Relaxed crystal structures

MgCuIn2 (Cmcm), relaxed in r2SCAN+rVV10:
{"group": "Cmcm", "cell": {"a": 4.222, "b": 9.889, "c": 7.595}, "sites": [["Mg", "4c", 0, 0.0649, 0.25], ["Cu", "4c", 0, 0.7823, 0.25], ["In", "8f", 0, 0.3584, 0.0507]]}

ScCuIn2 (Cmcm), relaxed in PBEsol:
{"group": "Cmcm", "cell": {"a": 4.218, "b": 10.29, "c": 7.098}, "sites": [["Sc", "4c", 0, 0.0725, 0.25], ["Cu", "4c", 0, 0.7912, 0.25], ["In", "8f", 0, 0.3643, 0.0452]]}

Cu3In3O8 (P21/c), relaxed in r2SCAN+rVV10:
{"group": "P2_1/c", "cell": {"a": 6.105, "b": 10.022, "c": 5.871, "beta": 111.02}, "sites": [["Cu", "2a", 0, 0, 0], ["Cu", "4e", 0.0266, 0.1915, 0.5], ["In", "2d", 0.5, 0, 0.5], ["In", "4e", 0.4469, 0.667, 0.4748], ["O", "4e", 0.0186, 0.6507, 0.3324], ["O", "4e", 0.2948, 0.6553, 0.0754], ["O", "4e", 0.3224, 0.0138, 0.1017], ["O", "4e", 0.3545, 0.1729, 0.6261]]}

Cu3In3O8 (P-1), relaxed in r2SCAN+rVV10:
{"group": "P-1", "cell": {"a": 5.817, "b": 6.592, "c": 6.649, "alpha": 52.3, "beta": 62.63, "gamma": 64.14}, "sites": [["Cu", "1h", 0.5, 0.5, 0.5], ["Cu", "1f", 0.5, 0, 0.5], ["Cu", "1g", 0, 0.5, 0.5], ["In", "1e", 0.5, 0.5, 0], ["In", "1c", 0, 0.5, 0], ["In", "1d", 0.5, 0, 0], ["O", "2i", 0.7425, 0.2356, 0.2474], ["O", "2i", 0.2961, 0.6716, 0.2696], ["O", "2i", 0.2274, 0.3238, 0.7465], ["O", "2i", 0.2999, 0.1876, 0.2276]]}

LaCuIn (P-62m), relaxed in r2SCAN+rVV10:
{"group": "P-62m", "cell": {"a": 7.526, "c": 4.244}, "sites": [["La", "3f", 0.4186, 0, 0], ["Cu", "1a", 0, 0, 0], ["Cu", "2d", "1/3", "2/3", 0.5], ["In", "3g", 0.7595, 0, 0.5]]}

HoCu2In (Fm-3m), relaxed in r2SCAN+rVV10:
{"group": "Fm-3m", "cell": {"a": 6.518}, "sites": [["Ho", "4a", 0, 0, 0], ["Cu", "8c", 0.25, 0.25, 0.25], ["In", "4b", 0.5, 0.5, 0.5]]}

HoCu2In (Fm-3m), relaxed in PBEsol:
{"group": "Fm-3m", "cell": {"a": 6.502}, "sites": [["Ho", "4a", 0, 0, 0], ["Cu", "8c", 0.25, 0.25, 0.25], ["In", "4b", 0.5, 0.5, 0.5]]}
